Relaxed structures from a DFT study of SiMe2Cl2 adsorbed on β-Si3N4(0001) with 6.0 NH2 and 6.0 NH per nm²

They can include metastable forms and reference structures, such as a clean host or a free molecule. Learned potentials proposed many of the starting structures, and made any amorphous part.

A slab (C2Cl2H51N69Si46), relaxed in r2SCAN+rVV10 with the first 60 atoms held:
170
Lattice="13.1581 0 0 -6.5791 11.3953 0 0 0 30" pbc="T T F"
H 10.907 0.976 5
H 6.859 1.361 5
H 1.971 1.461 5
H 4.328 4.775 5
H 0.28 5.159 5
H 8.55 5.26 5
H -2.251 8.573 5
H 6.859 8.957 5
H 1.971 9.058 5
H 4.546 1.866 5.36
H -0.657 2.727 5.36
H 9.268 3.005 5.359
H -2.033 5.664 5.36
H 5.922 6.525 5.36
H 2.689 6.803 5.359
H 4.546 9.463 5.36
H -0.657 10.323 5.36
H -3.89 10.602 5.359
N 8.772 0 6.197
Si 10.487 0.212 6.197
Si 7.731 1.379 6.197
Si 1.52 2.207 6.197
N -0.203 2.392 6.197
N 4.609 2.426 6.197
N 8.752 2.779 6.197
N 2.193 3.798 6.197
Si 3.908 4.011 6.197
Si 1.152 5.177 6.197
Si 8.099 6.006 6.197
N -1.97 6.225 6.197
N 6.376 6.191 6.197
N 2.173 6.577 6.197
N -4.386 7.597 6.197
Si -2.672 7.809 6.197
Si 7.731 8.975 6.197
Si 1.52 9.804 6.197
N -0.203 9.989 6.197
N 4.609 10.023 6.197
N -4.406 10.375 6.197
N 4.386 0 7.649
N 10.985 1.02 7.649
N 1.97 1.372 7.649
N 6.782 1.406 7.649
Si 5.059 1.591 7.649
Si -1.152 2.42 7.649
Si 9.251 3.586 7.649
N -2.193 3.799 7.649
N 4.406 4.818 7.649
N 0.203 5.205 7.649
N 8.549 5.171 7.649
Si -1.52 5.389 7.649
Si 5.427 6.218 7.649
Si 2.672 7.384 7.649
N 4.386 7.597 7.649
N -2.173 8.617 7.649
N 1.97 8.969 7.649
N 6.782 9.003 7.649
Si 5.059 9.188 7.649
Si -1.152 10.017 7.649
Si -3.908 11.183 7.649
N 8.772 0 9.131
Si 10.493 0.201 9.102
Si 7.738 1.391 9.102
Si 1.506 2.208 9.102
N -0.219 2.392 9.095
N 4.617 2.413 9.095
N 8.76 2.792 9.095
N 2.192 3.799 9.13
Si 3.913 3.999 9.101
Si 1.158 5.189 9.102
Si 8.085 6.007 9.102
N -1.962 6.212 9.095
N 6.36 6.191 9.095
N 2.181 6.591 9.095
N -4.386 7.598 9.132
Si -2.665 7.797 9.102
Si 7.737 8.987 9.102
Si 1.505 9.805 9.101
N -0.219 9.989 9.095
N 4.617 10.01 9.095
N -4.399 10.389 9.095
N 4.385 0 10.649
N 10.989 1.003 10.556
N 1.953 1.377 10.556
N 6.794 1.421 10.556
Si 5.074 1.587 10.556
Si -1.162 2.408 10.557
Si 9.247 3.603 10.556
N -2.192 3.798 10.649
N 4.411 4.801 10.555
N 0.215 5.22 10.556
N 8.532 5.176 10.556
Si -1.505 5.386 10.556
Si 5.416 6.206 10.556
Si 2.666 7.399 10.557
N -2.167 8.599 10.558
N 1.952 8.973 10.555
N 6.794 9.016 10.557
Si 5.074 9.184 10.557
Si -1.164 10.006 10.557
Si -3.913 11.199 10.557
N 4.385 7.596 10.652
N -0.156 2.415 11.938
N 4.563 2.451 11.938
N 8.752 2.729 11.939
N -2.021 6.249 11.939
N 6.423 6.219 11.937
N 2.174 6.521 11.942
N -0.157 10.022 11.938
N 4.561 10.051 11.938
N -4.408 10.324 11.94
Si 10.477 0.23 12.02
Si 7.722 1.368 12.019
Si 1.538 2.208 12.021
Si 3.898 4.023 12.016
Si 1.142 5.156 12.02
Si 8.117 6.008 12.019
Si -2.682 7.824 12.021
Si 7.722 8.96 12.021
Si 1.538 9.814 12.012
N 8.772 0.005 12.182
N 2.194 3.798 12.177
N -4.386 7.598 12.185
H 4.143 1.819 12.62
H 9.509 2.683 12.621
H -0.495 3.093 12.62
H -2.449 5.616 12.614
H 2.947 6.447 12.603
H 6.083 6.895 12.621
H 4.146 9.421 12.623
H -3.655 10.284 12.626
H -0.494 10.704 12.616
N 10.915 1.131 13.428
N 6.723 1.294 13.428
N 2.104 1.387 13.432
N 4.34 4.928 13.421
N 0.139 5.074 13.42
N 8.678 5.177 13.428
N -2.238 8.725 13.428
N 6.718 8.888 13.429
N 2.101 8.97 13.415
H 1.797 8.009 13.495
H 1.787 0.441 13.588
H 11.894 1.338 13.568
H 6.05 2.036 13.561
H 8.366 4.227 13.564
H 5.324 5.119 13.55
H -0.567 5.783 13.555
H -1.259 8.94 13.555
H 6.057 9.64 13.562
H 10.475 0.819 14.282
H 7.22 1.09 14.283
H 2.069 1.937 14.279
H 3.91 4.597 14.275
H 0.6 4.812 14.279
H 8.617 5.713 14.282
H -2.663 8.405 14.287
H 7.219 8.683 14.283
H 1.968 9.476 14.28
H 3.839 7.152 14.867
H 0.571 7.165 15.21
C 3.869 7.313 15.947
H 3.926 8.388 16.135
H 4.775 6.848 16.339
C 0.75 7.312 16.277
Cl 2.321 4.558 16.409
H 0.716 8.382 16.494
Si 2.383 6.604 16.775
H -0.055 6.826 16.831
Cl 2.588 6.828 18.812

A slab (C2Cl2H51N69Si46), relaxed in r2SCAN+rVV10 with the first 60 atoms held:
170
Lattice="13.1581 0 0 -6.5791 11.3953 0 0 0 30" pbc="T T F"
H 10.907 0.976 5
H 6.859 1.361 5
H 1.971 1.461 5
H 4.328 4.775 5
H 0.28 5.159 5
H 8.55 5.26 5
H -2.251 8.573 5
H 6.859 8.957 5
H 1.971 9.058 5
H 4.546 1.866 5.36
H -0.657 2.727 5.36
H 9.268 3.005 5.359
H -2.033 5.664 5.36
H 5.922 6.525 5.36
H 2.689 6.803 5.359
H 4.546 9.463 5.36
H -0.657 10.323 5.36
H -3.89 10.602 5.359
N 8.772 0 6.197
Si 10.487 0.212 6.197
Si 7.731 1.379 6.197
Si 1.52 2.207 6.197
N -0.203 2.392 6.197
N 4.609 2.426 6.197
N 8.752 2.779 6.197
N 2.193 3.798 6.197
Si 3.908 4.011 6.197
Si 1.152 5.177 6.197
Si 8.099 6.006 6.197
N -1.97 6.225 6.197
N 6.376 6.191 6.197
N 2.173 6.577 6.197
N -4.386 7.597 6.197
Si -2.672 7.809 6.197
Si 7.731 8.975 6.197
Si 1.52 9.804 6.197
N -0.203 9.989 6.197
N 4.609 10.023 6.197
N -4.406 10.375 6.197
N 4.386 0 7.649
N 10.985 1.02 7.649
N 1.97 1.372 7.649
N 6.782 1.406 7.649
Si 5.059 1.591 7.649
Si -1.152 2.42 7.649
Si 9.251 3.586 7.649
N -2.193 3.799 7.649
N 4.406 4.818 7.649
N 0.203 5.205 7.649
N 8.549 5.171 7.649
Si -1.52 5.389 7.649
Si 5.427 6.218 7.649
Si 2.672 7.384 7.649
N 4.386 7.597 7.649
N -2.173 8.617 7.649
N 1.97 8.969 7.649
N 6.782 9.003 7.649
Si 5.059 9.188 7.649
Si -1.152 10.017 7.649
Si -3.908 11.183 7.649
N 8.772 0 9.131
Si 10.492 0.2 9.101
Si 7.738 1.39 9.102
Si 1.506 2.208 9.102
N -0.219 2.392 9.095
N 4.617 2.413 9.095
N 8.76 2.792 9.095
N 2.193 3.799 9.13
Si 3.914 3.999 9.103
Si 1.159 5.189 9.101
Si 8.085 6.006 9.102
N -1.963 6.211 9.095
N 6.36 6.189 9.096
N 2.181 6.591 9.095
N -4.386 7.597 9.132
Si -2.666 7.797 9.102
Si 7.738 8.987 9.102
Si 1.506 9.804 9.102
N -0.219 9.988 9.095
N 4.617 10.01 9.095
N -4.399 10.389 9.095
N 4.386 0 10.649
N 10.989 1.003 10.555
N 1.953 1.377 10.556
N 6.795 1.42 10.557
Si 5.074 1.588 10.558
Si -1.162 2.408 10.556
Si 9.247 3.601 10.557
N 4.411 4.801 10.557
N 0.215 5.219 10.554
N 8.531 5.174 10.558
Si -1.504 5.386 10.556
Si 5.416 6.206 10.558
Si 2.668 7.4 10.556
N 4.387 7.596 10.649
N -2.169 8.6 10.556
N 1.952 8.973 10.556
N 6.795 9.016 10.557
Si 5.075 9.183 10.556
Si -1.164 10.005 10.557
Si -3.912 11.199 10.556
N -2.192 3.798 10.652
N -0.156 2.418 11.938
N 4.563 2.453 11.94
N 8.754 2.724 11.94
N 6.421 6.216 11.941
N -2.02 6.252 11.937
N 2.175 6.524 11.938
N -0.158 10.015 11.939
N 4.561 10.048 11.937
N -4.407 10.322 11.937
Si 10.474 0.225 12.014
Si 7.722 1.362 12.02
Si 1.54 2.207 12.022
Si 3.897 4.025 12.021
Si 1.146 5.161 12.015
Si 8.116 6.008 12.02
Si -2.684 7.825 12.02
Si 7.722 8.961 12.021
Si 1.536 9.804 12.019
N 8.77 -0.001 12.183
N 2.192 3.799 12.178
N 8.77 7.598 12.186
H 4.142 1.821 12.621
H 9.511 2.676 12.621
H -0.491 3.102 12.615
H -2.434 5.62 12.62
H 2.932 6.475 12.619
H 6.08 6.893 12.624
H 4.145 9.416 12.62
H -3.657 10.291 12.627
H -0.498 10.692 12.621
N 10.924 1.124 13.424
N 6.723 1.292 13.428
N 2.103 1.382 13.429
N 4.328 4.926 13.432
N 0.141 5.098 13.421
N 8.678 5.173 13.43
N -2.242 8.724 13.429
N 6.722 8.895 13.431
N 2.099 8.974 13.427
H 11.915 1.288 13.54
H -0.513 5.86 13.542
H 1.773 0.439 13.579
H 6.049 2.032 13.564
H 8.357 4.223 13.554
H 5.306 5.128 13.579
H 1.793 8.021 13.561
H -1.263 8.93 13.566
H 6.059 9.646 13.562
H 10.532 0.745 14.277
H 7.215 1.071 14.283
H 2.043 1.927 14.279
H 3.881 4.606 14.28
H 0.65 4.907 14.274
H 8.585 5.708 14.283
H -2.683 8.414 14.283
H 7.224 8.695 14.285
H 2.038 9.508 14.282
H -1.522 3.549 14.846
C -1.709 3.581 15.92
H 10.485 3.103 16.113
H -1.776 4.63 16.221
Cl -0.24 0.762 16.31
Cl 1.447 3.618 16.456
Si -0.383 2.739 16.881
C -0.612 2.795 18.714
H 11.609 2.307 18.992
H -0.644 3.83 19.06
H 0.205 2.286 19.224

A slab (C2Cl2H51N69Si46), relaxed in r2SCAN+rVV10 with the first 60 atoms held:
170
Lattice="13.1581 0 0 -6.5791 11.3953 0 0 0 30" pbc="T T F"
H 10.907 0.976 5
H 6.859 1.361 5
H 1.971 1.461 5
H 4.328 4.775 5
H 0.28 5.159 5
H 8.55 5.26 5
H -2.251 8.573 5
H 6.859 8.957 5
H 1.971 9.058 5
H 4.546 1.866 5.36
H -0.657 2.727 5.36
H 9.268 3.005 5.359
H -2.033 5.664 5.36
H 5.922 6.525 5.36
H 2.689 6.803 5.359
H 4.546 9.463 5.36
H -0.657 10.323 5.36
H -3.89 10.602 5.359
N 8.772 0 6.197
Si 10.487 0.212 6.197
Si 7.731 1.379 6.197
Si 1.52 2.207 6.197
N -0.203 2.392 6.197
N 4.609 2.426 6.197
N 8.752 2.779 6.197
N 2.193 3.798 6.197
Si 3.908 4.011 6.197
Si 1.152 5.177 6.197
Si 8.099 6.006 6.197
N -1.97 6.225 6.197
N 6.376 6.191 6.197
N 2.173 6.577 6.197
N -4.386 7.597 6.197
Si -2.672 7.809 6.197
Si 7.731 8.975 6.197
Si 1.52 9.804 6.197
N -0.203 9.989 6.197
N 4.609 10.023 6.197
N -4.406 10.375 6.197
N 4.386 0 7.649
N 10.985 1.02 7.649
N 1.97 1.372 7.649
N 6.782 1.406 7.649
Si 5.059 1.591 7.649
Si -1.152 2.42 7.649
Si 9.251 3.586 7.649
N -2.193 3.799 7.649
N 4.406 4.818 7.649
N 0.203 5.205 7.649
N 8.549 5.171 7.649
Si -1.52 5.389 7.649
Si 5.427 6.218 7.649
Si 2.672 7.384 7.649
N 4.386 7.597 7.649
N -2.173 8.617 7.649
N 1.97 8.969 7.649
N 6.782 9.003 7.649
Si 5.059 9.188 7.649
Si -1.152 10.017 7.649
Si -3.908 11.183 7.649
N 8.772 0 9.123
Si 10.491 0.198 9.101
Si 7.738 1.39 9.102
Si 1.503 2.207 9.101
N -0.219 2.39 9.094
N 4.611 2.409 9.099
N 8.755 2.795 9.09
N 2.192 3.793 9.142
Si 3.915 3.999 9.106
Si 1.159 5.19 9.109
Si 8.081 6.011 9.1
N -1.955 6.215 9.093
N 6.356 6.19 9.097
N 2.187 6.587 9.093
N -4.388 7.601 9.127
Si -2.665 7.796 9.101
Si 7.737 8.989 9.104
Si 1.507 9.804 9.101
N -0.217 9.986 9.092
N 4.621 10.011 9.096
N -4.399 10.394 9.098
Si -1.193 2.419 10.535
Si 9.236 3.615 10.546
N 10.987 1.004 10.552
N 1.931 1.365 10.58
N 6.798 1.421 10.557
Si 5.083 1.585 10.558
N 10.954 3.81 10.625
N 4.404 4.794 10.565
N 0.226 5.216 10.568
N 8.526 5.187 10.553
Si -1.494 5.388 10.554
Si 5.412 6.204 10.562
Si 2.672 7.4 10.553
N 4.391 7.603 10.649
N -2.17 8.597 10.555
N 1.952 8.97 10.552
N 6.805 9.042 10.568
Si 5.079 9.192 10.563
Si -1.158 9.997 10.553
Si -3.894 11.193 10.553
N -2.185 11.393 10.636
N 4.538 2.438 11.935
N -0.199 2.462 11.921
N 8.748 2.74 11.919
N -2.019 6.243 11.93
N 6.427 6.231 11.934
N 2.186 6.516 11.926
N -0.159 10.012 11.937
N 4.574 10.065 11.944
Si 10.47 0.239 12.025
Si 7.737 1.371 12.02
Si 1.481 2.258 11.984
Si 3.901 4.02 12.04
Si 8.119 6.014 12.022
Si -2.671 7.811 12.022
Si 7.735 8.966 12.03
Si 1.537 9.802 12.017
N -4.348 10.323 11.966
Si 1.138 5.181 12.061
N 2.187 3.785 12.229
N -4.379 7.605 12.18
N 2.189 11.389 12.155
H 9.486 2.715 12.621
H -0.573 3.085 12.632
H -2.419 5.612 12.623
H 2.908 6.522 12.643
H 6.078 6.894 12.626
H 4.152 9.434 12.626
H -3.524 10.146 12.554
H -0.515 10.675 12.624
H 4.412 1.83 12.741
H 1.97 0.257 13.119
N 10.824 1.138 13.439
N 6.805 1.333 13.448
N 4.369 4.921 13.422
N 8.681 5.184 13.425
N -2.24 8.71 13.416
N 6.74 8.924 13.434
N 2.1 8.975 13.423
N 1.577 1.162 13.475
H 5.348 5.137 13.534
N 0.225 5.218 13.489
H 0.576 0.957 13.552
H 8.36 4.241 13.587
H -0.531 5.87 13.615
H 1.758 8.042 13.603
H -1.284 8.97 13.593
H 6.034 9.635 13.557
H 11.708 1.508 13.747
H 6.154 2.051 13.713
H 7.143 0.823 14.247
H 10.237 0.944 14.237
H 0.262 4.501 14.201
H 3.937 4.659 14.295
H 8.681 5.726 14.277
H -2.759 8.553 14.266
H 7.214 8.707 14.3
H 2.108 9.528 14.269
Cl 4.056 0.52 14.776
Si 2.071 1.46 15.231
H 2.367 3.908 15.304
Cl -0.092 2.483 15.447
C 2.776 3.067 15.865
H 3.864 3.083 15.861
H -5.96 10.983 15.881
C 1.469 0.091 16.349
H -4.333 10.756 16.567
H 2.418 3.186 16.891
H 1.096 0.523 17.278
